Relaxed structures from a DFT study of an N dangling bond (backed by three Ga) near the interface of Si3N4 on the polar faces of Al0.25Ga0.75N

They can include metastable forms and reference structures, such as a clean host or a free molecule. Learned potentials proposed many of the starting structures, and made any amorphous part.

A reaction's end (Al20Ga55H22N146Si50, charge +1), relaxed in r2SCAN:
293
Lattice="11.4786 0 0 -0.4415 11.4701 0 -0.3003 -0.2072 23.7841" pbc="T T T"
H 7.282 10.343 0.007
H 6.301 6.297 0.372
N 10.189 1.213 0.475
N 0.036 6.643 0.536
N 6.163 5.302 0.632
N 9.194 4.402 0.661
N 6.99 2.014 0.753
N 3.822 2.737 0.816
N 0.752 3.525 0.828
N 2.124 8.915 0.836
N 10.564 9.701 0.81
N 4.305 11.099 0.769
N 1.629 0.432 0.928
N 3.069 5.816 0.923
N 8.317 7.399 0.924
N 5.232 8.068 0.91
N 7.469 10.447 0.994
Ga 8.757 2.506 1.24
Ga 10.155 7.885 1.335
Al 9.253 10.984 1.311
Ga 6.536 0.285 1.411
Ga 3.345 0.895 1.43
Al 0.398 1.689 1.352
Ga 5.629 3.057 1.435
Ga 10.971 4.883 1.392
Ga 1.768 7.072 1.376
Al 0.836 10.205 1.407
Ga 2.557 4.111 1.455
Ga 7.96 5.585 1.485
Al 4.663 6.336 1.504
Ga 6.992 8.663 1.545
Ga 3.888 9.366 1.504
N 8.788 2.53 3.242
N 9.225 10.95 3.226
N 0.356 1.768 3.265
N 5.656 3.352 3.326
N 10.963 4.859 3.303
N 10.104 7.859 3.29
N 0.86 10.094 3.315
N 6.526 0.231 3.355
N 3.49 0.976 3.371
N 2.57 4.075 3.397
N 7.83 5.561 3.374
N 4.809 6.35 3.378
N 1.732 7.128 3.368
N 6.944 8.631 3.446
N 3.893 9.342 3.421
Ga 1.681 0.46 3.924
Ga 10.098 1.252 3.943
Ga 7.008 2.028 3.939
Al 3.022 5.843 3.95
Ga 10.548 9.667 3.934
Ga 3.883 2.772 3.996
Ga 0.798 3.529 3.97
Ga 9.211 4.292 3.965
Al 6.086 5.083 3.971
Ga -0.037 6.623 3.997
Ga 8.336 7.371 3.986
Al 5.213 8.107 4.024
Al 2.131 8.874 4.001
Ga 7.455 10.455 3.971
Ga 4.343 11.166 4.036
N 6.104 5.055 5.847
N 1.694 0.473 5.889
N 10.095 1.24 5.889
N 6.984 1.974 5.894
N 3.896 2.765 5.924
N 0.774 3.555 5.918
N 9.253 4.311 5.902
N 2.994 5.855 5.856
N -0.032 6.569 5.941
N 8.334 7.374 5.911
N 5.19 8.142 5.893
N 2.162 8.864 5.896
N 10.535 9.664 5.879
N 7.419 10.47 5.915
N 4.368 11.144 5.979
Al 6.545 0.226 6.535
Ga 8.762 2.509 6.52
Ga 5.668 3.274 6.541
Ga 2.565 4.062 6.535
Al 10.983 4.813 6.53
Ga 7.872 5.57 6.501
Ga 4.773 6.332 6.525
Al 1.718 7.11 6.501
Ga 10.113 7.887 6.538
Ga 6.975 8.658 6.512
Al 3.89 9.379 6.529
Ga 9.21 10.928 6.546
Ga 3.452 0.976 6.569
Ga 0.383 1.748 6.564
Ga 0.83 10.158 6.556
N 6.537 0.225 8.432
N 10.992 4.798 8.419
N 7.826 5.561 8.43
N 1.726 7.105 8.384
N 6.945 8.634 8.448
N 3.922 9.338 8.412
N 3.422 1.01 8.524
N 0.417 1.708 8.528
N 8.757 2.509 8.453
N 5.631 3.293 8.489
N 2.611 4.013 8.486
N 4.828 6.323 8.475
N 10.107 7.919 8.473
N 0.847 10.2 8.523
N 9.212 10.922 8.492
Ga 9.199 4.319 9.033
Ga -0.039 6.61 9.033
Ga 8.315 7.368 9.019
Al 5.222 8.099 9.034
Ga 10.087 1.242 9.115
Ga 6.981 2.005 9.097
Al 3.899 2.764 9.109
Ga 0.841 3.523 9.14
Al 6.108 5.04 9.056
Ga 3.02 5.822 9.095
Ga 2.154 8.866 9.119
Ga 7.428 10.417 9.088
Ga 4.309 11.142 9.07
Al 1.718 0.461 9.174
Ga 10.559 9.701 9.196
N 6.129 5.004 10.944
N 8.344 7.385 10.924
N 5.211 8.091 10.917
N 3.904 2.768 11.004
N 9.194 4.316 10.952
N 2.966 5.844 11.038
N -0.017 6.646 10.95
N 7.432 10.415 11.044
N 4.263 11.054 11.006
N 1.689 0.459 11.097
N 10.069 1.299 11.054
N 7.039 1.984 11.063
N 0.818 3.498 11.134
N 2.181 8.81 11.081
N 10.559 9.759 11.21
Ga 10.967 4.87 11.529
Ga 6.466 0.17 11.589
Al 8.786 2.581 11.581
Ga 5.671 3.233 11.635
Ga 7.861 5.623 11.585
Ga 4.784 6.275 11.558
Ga 10.1 7.905 11.604
Ga 6.984 8.6 11.565
Al 3.929 9.272 11.612
Ga 3.478 0.973 11.714
Al 0.352 1.709 11.659
Al 1.671 7.073 11.677
Ga 2.605 4.061 11.784
Ga 9.131 11.029 11.761
Ga 0.945 10.12 11.871
H 0.224 1.505 13.234
H 3.733 1.128 13.292
N 6.094 0.001 13.418
N 8.94 2.944 13.387
N 10.792 5.2 13.453
N 8.074 5.77 13.498
N 5.008 6.108 13.453
N 1.396 7.147 13.547
N 9.994 7.818 13.496
N 6.98 8.282 13.45
N 4.059 8.691 13.558
N 5.579 3.139 13.725
N 2.957 4.271 13.656
N 9.022 -0.007 13.8
N 1.576 9.828 13.813
H 6.552 3.388 13.943
H -0.016 4.533 13.869
Si 9.146 4.564 13.935
Si 8.397 7.414 14.004
Si 5.49 7.616 14.042
H 4.262 9.625 13.954
Si -0.212 6.839 14.113
Si 4.559 4.652 14.209
H 0.444 2.646 14.286
Si 2.384 8.339 14.314
Si 5.601 1.336 14.441
H 9.321 10.967 14.351
Si 6.957 11.176 14.48
Si 8.836 1.718 14.565
N 0.552 3.383 14.996
N 7.257 1.377 15.144
Si 2.174 3.891 15.114
Si 0.894 10.6 15.104
N 1.521 0.802 15.372
N 10.668 10.641 15.529
N 9.204 4.318 15.603
N 3.37 2.73 15.706
N 8.467 7.852 15.712
N 4.655 0.453 15.765
N 10.092 1.832 15.77
N 5.689 7.645 15.754
N 6.587 10.166 15.782
N 4.714 4.827 15.943
N -0.378 6.789 15.867
Si 10.618 3.453 16.019
N 2.805 8.039 16.006
Si -0.104 0.802 16.13
Si 3.02 1.169 16.137
H 9.049 5.113 16.209
N 1.954 5.245 16.244
Si 7.036 8.579 16.29
Si 9.809 7.581 16.743
Si 4.37 7.921 16.744
N 1.285 10.02 16.748
Si 4.541 3.334 16.833
Si 5.265 10.85 16.765
H 6.424 2.054 16.914
Si 3.447 5.384 17.047
Si 0.504 5.747 16.999
Si -0.366 10.192 17.147
Si 2.508 9.16 17.445
N 4.245 9.566 17.387
N 11.08 4.202 17.462
N 5.699 2.352 17.575
H 6.806 6.042 17.683
N 2.591 1.342 17.787
N 10.303 8.909 17.792
N -0.147 0.308 17.859
N 9.4 6.43 17.936
N 4.057 6.691 17.949
N 6.858 0.103 18.022
N 7.085 8.754 18.006
N 3.5 3.997 18.056
H 2.021 0.61 18.183
H 8.781 2.122 18.436
N 0.608 6.735 18.443
Si 7.928 5.986 18.632
Si 7.374 10.345 18.73
Si 2.661 2.726 18.782
Si 10.068 3.875 18.892
Si 5.925 1.25 18.988
N 9.64 2.195 18.978
N 8.355 4.412 19.157
Si 10.566 6.505 19.218
N 2.108 8.842 19.188
Si 10.359 0.673 19.269
N 8.977 10.66 19.363
Si 10.111 9.288 19.491
Si 6.5 8.111 19.565
Si 4.267 6.271 19.663
N 4.977 -0.073 19.804
N 1.285 3.022 19.815
Si 1.607 7.262 19.789
N 10.919 4.969 19.931
N 3.785 2.295 19.985
N 5.433 4.882 20.024
N 2.565 5.852 20.131
N 7.498 6.847 20.095
N 4.894 7.91 20.126
N 6.398 2.449 20.214
Si 7.123 4.009 20.247
N 9.901 7.763 20.169
N 6.637 9.741 20.17
N 2.135 0.309 20.365
Si 1.712 10.054 20.43
Si 1.117 4.649 20.459
N -0.031 9.879 20.455
Si 3.768 0.73 20.64
Si 4.897 3.341 20.581
Si 4.78 9.726 20.65
Si 1.123 1.591 20.898
N 10.984 0.931 20.996
H -0.391 10.692 20.97
Si 8.692 7.366 21.312
N 0.708 7.369 21.415
H 0.166 8.233 21.369
N 3.137 9.873 21.529
Si 7.259 10.081 21.765
N 8.367 0.272 22.011
N 7.369 4.305 21.988
N 0.773 4.83 22.179
N 9.547 6.028 22.215
N 8.197 8.729 22.182
H 7.556 0.827 22.307
N 4.072 0.941 22.323
N 4.521 3.634 22.252
H 5.466 6.158 22.251
N 5.53 10.139 22.262
Si 9.805 1.252 22.357
N 1.668 2.298 22.387
N 10.11 3.032 22.369
Si -0.16 6.246 22.492
Si 5.774 4.764 22.626
Si 8.971 4.402 22.661
Si 4.048 10.825 22.797
Si 3.415 2.412 22.869
Si 0.371 3.351 22.886
H 1.901 8.686 23.598
H 10.212 9.466 23.57
H 7.985 7.353 23.693
H 4.932 7.947 23.673

A reaction's end (Al20Ga55H22N146Si50, charge +1), relaxed in r2SCAN:
293
Lattice="11.4786 0 0 -0.4415 11.4701 0 -0.3003 -0.2072 23.7841" pbc="T T T"
N 10.203 1.203 0.458
N 0.047 6.626 0.532
N 9.175 4.409 0.68
N 6.997 1.969 0.762
N 3.833 2.71 0.831
N 0.754 3.521 0.835
N 6.095 5.02 0.767
N 2.121 8.895 0.84
N 10.566 9.677 0.801
N 4.305 11.074 0.77
N 1.635 0.407 0.931
N 3.105 5.8 0.927
N 8.31 7.351 0.916
N 5.241 8.035 0.898
N 7.477 10.406 0.963
Ga 8.74 2.497 1.248
Ga 10.162 7.836 1.339
Al 9.253 10.983 1.305
Ga 6.537 0.275 1.428
Ga 3.357 0.892 1.438
Al 0.413 1.677 1.351
Ga 5.691 3.177 1.395
Ga 10.956 4.862 1.405
Ga 1.802 7.042 1.376
Al 0.854 10.188 1.44
Ga 2.586 4.096 1.459
Ga 7.832 5.547 1.474
Al 4.763 6.26 1.45
Ga 6.98 8.62 1.532
Ga 3.901 9.325 1.494
N 8.792 2.51 3.245
N 9.229 10.932 3.211
N 0.361 1.75 3.263
N 5.666 3.313 3.348
N 10.966 4.842 3.31
N 10.104 7.84 3.281
N 0.865 10.074 3.332
N 6.531 0.2 3.362
N 3.492 0.95 3.378
N 2.579 4.053 3.401
N 7.827 5.538 3.381
N 4.826 6.322 3.367
N 1.738 7.107 3.366
N 6.952 8.606 3.433
N 3.9 9.315 3.414
Ga 1.688 0.446 3.931
Ga 10.102 1.238 3.939
Ga 6.999 2.008 3.936
Al 3.044 5.824 3.932
Ga 10.549 9.648 3.932
Ga 3.905 2.749 3.989
Ga 0.809 3.513 3.968
Ga 9.207 4.278 3.961
Al 6.085 5.048 3.979
Ga -0.028 6.604 3.994
Ga 8.333 7.338 3.98
Al 5.218 8.072 4.012
Al 2.142 8.85 4.001
Ga 7.457 10.427 3.966
Ga 4.345 11.139 4.034
N 3 5.84 5.849
N 1.695 0.458 5.894
N 10.099 1.222 5.887
N 6.99 1.953 5.899
N 3.897 2.747 5.926
N 0.776 3.54 5.918
N 9.255 4.294 5.902
N 6.106 5.037 5.859
N -0.03 6.556 5.938
N 8.338 7.357 5.908
N 5.195 8.126 5.887
N 2.167 8.848 5.897
N 10.537 9.648 5.876
N 7.425 10.451 5.912
N 4.371 11.125 5.98
Al 6.549 0.208 6.532
Ga 8.764 2.493 6.516
Ga 5.67 3.254 6.538
Ga 2.572 4.047 6.526
Al 10.985 4.798 6.525
Ga 7.874 5.553 6.499
Ga 4.776 6.316 6.521
Al 1.723 7.092 6.496
Ga 10.115 7.87 6.535
Ga 6.978 8.64 6.506
Al 3.896 9.362 6.525
Ga 9.212 10.913 6.543
Ga 3.456 0.961 6.566
Ga 0.386 1.735 6.562
Ga 0.834 10.142 6.552
N 6.538 0.212 8.432
N 10.994 4.788 8.418
N 7.828 5.551 8.431
N 1.727 7.093 8.381
N 6.947 8.623 8.446
N 3.924 9.326 8.412
N 3.424 0.999 8.525
N 0.419 1.698 8.529
N 8.759 2.499 8.454
N 5.633 3.28 8.491
N 2.613 4.003 8.483
N 4.829 6.313 8.475
N 10.108 7.909 8.472
N 0.848 10.19 8.522
N 9.213 10.913 8.491
Ga 9.201 4.309 9.03
Ga -0.038 6.601 9.029
Ga 8.316 7.357 9.016
Al 5.223 8.088 9.03
Ga 10.089 1.233 9.112
Ga 6.982 1.994 9.094
Al 3.9 2.754 9.104
Ga 0.843 3.515 9.135
Al 6.109 5.03 9.05
Ga 3.022 5.812 9.091
Ga 2.155 8.855 9.113
Ga 7.429 10.405 9.084
Ga 4.311 11.131 9.066
Al 1.72 0.452 9.172
Ga 10.56 9.691 9.19
N 6.129 5 10.942
N -0.018 6.642 10.95
N 8.343 7.381 10.923
N 5.211 8.086 10.916
N 3.903 2.764 11.003
N 9.194 4.312 10.952
N 2.965 5.84 11.036
N 7.432 10.41 11.043
N 4.263 11.048 11.005
N 1.69 0.456 11.099
N 10.07 1.295 11.055
N 7.039 1.978 11.063
N 0.818 3.495 11.133
N 2.179 8.805 11.08
N 10.559 9.755 11.207
Ga 10.966 4.866 11.525
Ga 6.466 0.165 11.587
Al 8.786 2.578 11.579
Ga 5.671 3.229 11.629
Ga 7.86 5.619 11.58
Ga 4.783 6.271 11.553
Ga 10.098 7.901 11.599
Ga 6.983 8.596 11.561
Al 3.928 9.267 11.605
Ga 3.481 0.969 11.71
Al 0.352 1.708 11.657
Al 1.67 7.069 11.674
Ga 2.603 4.057 11.78
Ga 9.131 11.025 11.754
Ga 0.943 10.117 11.864
H 0.224 1.516 13.236
H 3.756 1.135 13.293
N 6.088 -0.001 13.417
N 8.937 2.947 13.386
N 10.789 5.203 13.453
N 8.07 5.773 13.496
N 5.004 6.111 13.451
N 1.392 7.152 13.548
N 9.989 7.822 13.494
N 6.975 8.287 13.451
N 4.054 8.694 13.556
N 5.573 3.144 13.722
N 2.95 4.275 13.655
N 9.016 0 13.802
N 1.572 9.834 13.813
H 6.545 3.392 13.942
H -0.019 4.538 13.869
Si 9.142 4.568 13.932
H 4.259 9.63 13.946
Si 8.391 7.417 13.999
Si 5.484 7.619 14.037
Si -0.217 6.844 14.109
Si 4.554 4.656 14.206
H 0.436 2.656 14.29
Si 2.379 8.346 14.311
Si 5.588 1.34 14.43
H 9.315 10.974 14.351
Si 6.951 11.186 14.48
Si 8.828 1.723 14.564
N 0.547 3.389 15.007
N 7.247 1.385 15.14
Si 2.169 3.898 15.114
Si 0.892 10.609 15.102
N 1.519 0.81 15.372
N 10.665 10.653 15.527
N 9.196 4.326 15.602
N 3.366 2.741 15.709
N 8.46 7.86 15.71
N 4.648 0.462 15.767
N 10.083 1.841 15.773
N 5.682 7.655 15.753
N 6.584 10.181 15.789
N 4.71 4.839 15.941
N -0.386 6.797 15.867
Si 10.609 3.462 16.024
N 2.8 8.051 16.007
Si -0.107 0.816 16.124
Si 3.017 1.179 16.139
H 9.042 5.127 16.199
N 1.949 5.255 16.243
Si 7.028 8.591 16.281
Si 9.802 7.591 16.739
Si 4.364 7.932 16.742
N 1.279 10.031 16.749
Si 4.538 3.348 16.833
Si 5.258 10.866 16.767
H 6.416 2.062 16.913
Si 3.444 5.397 17.045
Si 0.501 5.757 16.994
Si -0.371 10.206 17.143
Si 2.504 9.171 17.444
N 4.242 9.577 17.39
N 11.067 4.218 17.467
N 5.697 2.368 17.576
H 6.79 6.06 17.697
N 2.587 1.353 17.789
N 10.295 8.924 17.791
N -0.155 0.32 17.858
N 9.389 6.448 17.942
N 6.849 0.121 18.031
N 4.052 6.704 17.95
N 7.081 8.768 18.002
N 3.494 4.011 18.054
H 2.02 0.621 18.188
N 0.608 6.753 18.436
H 8.76 2.144 18.457
Si 7.919 5.993 18.635
Si 7.375 10.364 18.717
Si 2.664 2.739 18.782
Si 10.06 3.893 18.902
Si 5.913 1.282 18.999
N 9.631 2.214 18.981
N 8.349 4.44 19.199
Si 10.573 6.514 19.208
N 2.101 8.857 19.191
Si 10.357 0.696 19.267
N 8.973 10.678 19.374
Si 6.481 8.136 19.548
Si 10.114 9.31 19.484
Si 4.264 6.273 19.666
N 4.969 -0.066 19.808
N 1.289 3.033 19.817
Si 1.606 7.273 19.787
N 10.921 4.987 19.934
N 3.801 2.311 19.977
N 5.425 4.91 20.02
N 2.559 5.863 20.128
N 7.481 6.878 20.101
N 4.884 7.933 20.121
N 6.391 2.477 20.229
N 9.903 7.779 20.165
N 6.65 9.753 20.167
Si 7.106 4.039 20.29
N 2.133 0.322 20.364
Si 1.707 10.068 20.434
Si 1.122 4.659 20.462
N -0.04 9.891 20.469
Si 3.766 0.752 20.641
Si 4.887 3.377 20.608
Si 4.744 9.734 20.642
Si 1.123 1.605 20.904
N 10.979 0.945 20.995
H -0.394 10.724 20.959
Si 8.706 7.305 21.258
N 0.704 7.376 21.414
H 0.17 8.245 21.373
N 3.124 9.872 21.536
Si 7.186 10.211 21.731
N 8.348 0.324 22.026
N 7.349 4.324 22.031
N 8.181 8.781 22.124
N 0.772 4.836 22.178
N 9.535 6.05 22.22
N 5.512 10.171 22.245
N 4.062 0.947 22.322
N 4.506 3.652 22.267
Si 9.818 1.28 22.371
N 1.664 2.303 22.391
N 10.11 3.053 22.374
H 5.483 6.144 22.399
H 7.576 0.86 22.45
Si -0.147 6.251 22.501
Si 8.95 4.399 22.695
Si 5.763 4.749 22.799
Si 4.022 10.837 22.809
Si 3.419 2.418 22.895
Si 0.377 3.359 22.898
H 8.67 8.877 23.004
H 1.894 8.674 23.603
H 10.421 9.512 23.574
H 7.918 7.126 23.689
H 4.955 7.874 23.661
H 6.887 10.129 23.779

A reaction's end (Al20Ga55H22N146Si50, charge +1), relaxed in r2SCAN:
293
Lattice="11.4786 0 0 -0.4415 11.4701 0 -0.3003 -0.2072 23.7841" pbc="T T T"
H 7.285 10.332 0.015
H 9.43 5.773 0.424
N 10.189 1.192 0.499
N 0.052 6.651 0.533
N 9.259 4.765 0.588
N 6.972 1.975 0.761
N 3.836 2.713 0.827
N 0.762 3.508 0.832
N 6.067 5.02 0.752
N 2.13 8.909 0.83
N 10.573 9.682 0.81
N 4.296 11.08 0.768
N 1.632 0.42 0.934
N 3.089 5.806 0.927
N 8.287 7.404 0.927
N 5.239 8.046 0.903
N 7.466 10.438 1.003
Ga 8.705 2.224 1.335
Al 9.259 10.931 1.325
Ga 6.5 0.257 1.42
Ga 3.354 0.896 1.433
Al 0.41 1.675 1.368
Ga 5.676 3.19 1.403
Ga 11.069 4.886 1.435
Al 4.742 6.277 1.442
Ga 1.799 7.067 1.37
Ga 10.146 7.882 1.351
Al 0.847 10.192 1.41
Ga 2.598 4.095 1.457
Ga 7.719 5.621 1.492
Ga 3.897 9.334 1.494
Ga 6.968 8.659 1.551
N 9.228 10.933 3.234
N 0.361 1.754 3.276
N 8.79 2.503 3.254
N 10.975 4.843 3.321
N 10.102 7.842 3.296
N 0.861 10.076 3.318
N 6.523 0.209 3.363
N 3.49 0.955 3.377
N 5.662 3.321 3.353
N 2.578 4.057 3.399
N 7.816 5.546 3.379
N 4.822 6.328 3.362
N 1.735 7.114 3.364
N 3.896 9.321 3.416
N 6.943 8.617 3.452
Ga 1.689 0.441 3.93
Ga 9.206 4.29 3.946
Al 3.039 5.83 3.932
Ga 10.554 9.649 3.944
Ga 10.117 1.227 3.966
Ga 6.975 2.009 3.956
Ga 3.898 2.751 3.994
Ga 0.816 3.51 3.986
Al 6.072 5.054 3.991
Ga -0.028 6.616 4.005
Ga 8.33 7.354 3.988
Al 5.211 8.078 4.018
Al 2.137 8.857 3.999
Ga 7.451 10.436 3.98
Ga 4.338 11.142 4.04
N 2.997 5.843 5.849
N 1.693 0.459 5.894
N 10.097 1.226 5.9
N 6.986 1.957 5.906
N 3.894 2.749 5.929
N 0.777 3.541 5.927
N 9.252 4.297 5.887
N 6.102 5.041 5.864
N -0.031 6.558 5.944
N 8.334 7.36 5.914
N 5.189 8.128 5.892
N 2.163 8.852 5.896
N 10.536 9.651 5.885
N 7.421 10.457 5.922
N 4.369 11.129 5.984
Al 6.545 0.21 6.543
Ga 8.762 2.499 6.522
Ga 5.665 3.259 6.548
Ga 2.571 4.052 6.535
Al 10.982 4.8 6.528
Ga 7.872 5.556 6.502
Ga 4.77 6.321 6.529
Al 1.722 7.096 6.5
Ga 10.113 7.874 6.542
Ga 6.973 8.643 6.513
Al 3.892 9.365 6.53
Ga 3.453 0.963 6.573
Ga 0.388 1.735 6.573
Ga 0.833 10.144 6.561
Ga 9.21 10.913 6.555
N 6.536 0.215 8.438
N 10.99 4.789 8.417
N 7.827 5.552 8.431
N 1.726 7.095 8.383
N 6.944 8.625 8.449
N 3.922 9.329 8.414
N 3.422 1.001 8.528
N 0.418 1.699 8.534
N 8.757 2.502 8.455
N 5.63 3.283 8.495
N 2.611 4.005 8.488
N 4.827 6.315 8.479
N 10.106 7.911 8.476
N 0.847 10.191 8.526
N 9.212 10.914 8.497
Ga 9.2 4.312 9.036
Ga -0.039 6.601 9.032
Ga 8.314 7.359 9.02
Al 5.221 8.091 9.036
Ga 10.087 1.235 9.119
Ga 6.98 1.997 9.101
Al 3.898 2.755 9.112
Ga 0.841 3.517 9.141
Al 6.107 5.032 9.056
Ga 3.02 5.814 9.098
Ga 2.154 8.856 9.12
Ga 7.427 10.407 9.092
Ga 4.308 11.133 9.074
Al 1.718 0.452 9.179
Ga 10.559 9.693 9.199
N 6.128 5.001 10.946
N 8.342 7.381 10.925
N 5.21 8.088 10.918
N 3.903 2.764 11.007
N 9.193 4.313 10.954
N 2.965 5.841 11.04
N -0.017 6.642 10.95
N 7.431 10.411 11.048
N 4.261 11.049 11.009
N 1.687 0.454 11.1
N 10.068 1.296 11.057
N 7.039 1.981 11.066
N 0.817 3.495 11.135
N 2.18 8.805 11.082
N 10.558 9.755 11.211
Ga 10.966 4.867 11.53
Ga 6.464 0.167 11.592
Al 8.785 2.579 11.583
Ga 5.67 3.23 11.636
Ga 7.859 5.621 11.586
Ga 4.783 6.273 11.559
Ga 10.098 7.901 11.603
Ga 6.982 8.597 11.566
Al 3.928 9.268 11.612
Ga 3.476 0.969 11.719
Al 0.351 1.707 11.661
Al 1.67 7.07 11.678
Ga 2.604 4.057 11.786
Ga 9.13 11.026 11.763
Ga 0.944 10.116 11.871
H 0.222 1.508 13.237
H 3.724 1.127 13.295
N 6.092 0.008 13.421
N 8.939 2.948 13.387
N 10.791 5.203 13.453
N 8.072 5.773 13.498
N 5.008 6.111 13.454
N 1.394 7.152 13.548
N 9.992 7.821 13.495
N 6.978 8.286 13.451
N 4.058 8.694 13.557
N 5.577 3.143 13.727
N 2.954 4.277 13.657
N 9.021 -0.002 13.8
N 1.577 9.833 13.81
H 6.55 3.393 13.943
H -0.018 4.537 13.872
Si 9.144 4.569 13.935
Si 8.394 7.418 14.003
Si 5.488 7.62 14.042
H 4.261 9.629 13.951
Si -0.214 6.843 14.112
Si 4.557 4.658 14.211
H 0.443 2.655 14.287
Si 2.382 8.344 14.313
Si 5.604 1.344 14.444
H 9.321 10.974 14.352
Si 6.956 11.183 14.481
Si 8.835 1.723 14.565
N 0.551 3.39 14.999
N 7.258 1.384 15.145
Si 2.173 3.899 15.116
Si 0.899 10.611 15.099
N 1.527 0.813 15.368
N 10.672 10.655 15.52
N 9.199 4.324 15.604
N 3.37 2.741 15.708
N 8.464 7.86 15.71
N 4.656 0.465 15.767
N 10.092 1.84 15.767
N 5.687 7.654 15.755
N 6.586 10.177 15.785
N 4.712 4.839 15.944
N -0.381 6.796 15.865
Si 10.615 3.461 16.02
N 2.804 8.049 16.006
Si -0.098 0.816 16.122
Si 3.024 1.179 16.138
H 9.045 5.121 16.206
N 1.951 5.254 16.243
Si 7.034 8.589 16.289
Si 9.807 7.591 16.739
Si 4.369 7.931 16.745
N 1.286 10.033 16.743
Si 4.54 3.348 16.835
Si 5.265 10.863 16.769
H 6.423 2.067 16.916
Si 3.444 5.395 17.048
Si 0.501 5.756 16.996
Si -0.365 10.205 17.137
Si 2.508 9.171 17.442
N 4.245 9.577 17.386
N 11.075 4.213 17.462
N 5.699 2.368 17.577
H 6.805 6.054 17.686
N 2.595 1.351 17.789
N 10.302 8.924 17.781
N -0.145 0.322 17.852
N 9.399 6.44 17.934
N 6.854 0.12 18.025
N 4.051 6.703 17.95
N 7.083 8.768 18.004
N 3.494 4.007 18.055
H 2.03 0.617 18.187
N 0.607 6.747 18.438
H 8.755 2.141 18.469
Si 7.927 6.002 18.636
Si 7.372 10.361 18.727
Si 2.663 2.736 18.784
Si 10.06 3.892 18.889
Si 5.921 1.273 18.995
N 9.635 2.211 18.975
N 8.349 4.433 19.181
Si 10.566 6.519 19.215
N 2.106 8.854 19.183
Si 10.357 0.689 19.256
N 8.976 10.677 19.355
Si 10.115 9.308 19.478
Si 6.496 8.128 19.561
Si 4.268 6.282 19.666
N 4.976 -0.056 19.806
N 1.282 3.029 19.813
Si 1.608 7.273 19.782
N 10.92 4.981 19.927
N 3.783 2.315 19.995
N 5.421 4.907 20.017
N 2.56 5.86 20.128
N 7.498 6.869 20.095
N 4.891 7.926 20.123
N 6.387 2.476 20.221
N 9.904 7.787 20.155
N 6.636 9.757 20.168
Si 7.092 4.046 20.257
N 2.137 0.321 20.364
N -0.03 9.895 20.447
Si 1.714 10.066 20.427
Si 1.12 4.657 20.453
Si 3.769 0.748 20.644
Si 4.884 3.372 20.602
Si 4.777 9.739 20.648
Si 1.125 1.601 20.897
N 10.979 0.947 20.992
H -0.39 10.703 20.967
Si 8.697 7.398 21.297
N 0.713 7.381 21.408
H 0.167 8.244 21.362
N 3.135 9.878 21.526
Si 7.253 10.093 21.764
N 8.357 0.29 22.008
N 7.349 4.317 22.006
N 0.764 4.83 22.176
N 9.564 6.053 22.166
N 8.209 8.755 22.179
H 7.546 0.846 22.303
N 4.071 0.943 22.327
Si 9.793 1.26 22.333
N 4.511 3.651 22.265
N 5.529 10.148 22.26
N 1.665 2.298 22.389
N 10.085 3.032 22.398
H 5.493 6.153 22.389
Si -0.147 6.26 22.482
Si 8.974 4.42 22.564
Si 5.765 4.755 22.773
Si 4.043 10.826 22.797
Si 3.424 2.414 22.886
Si 0.377 3.351 22.892
H 1.905 8.682 23.592
H 10.214 9.444 23.57
H 7.916 7.376 23.699
H 4.971 7.905 23.667
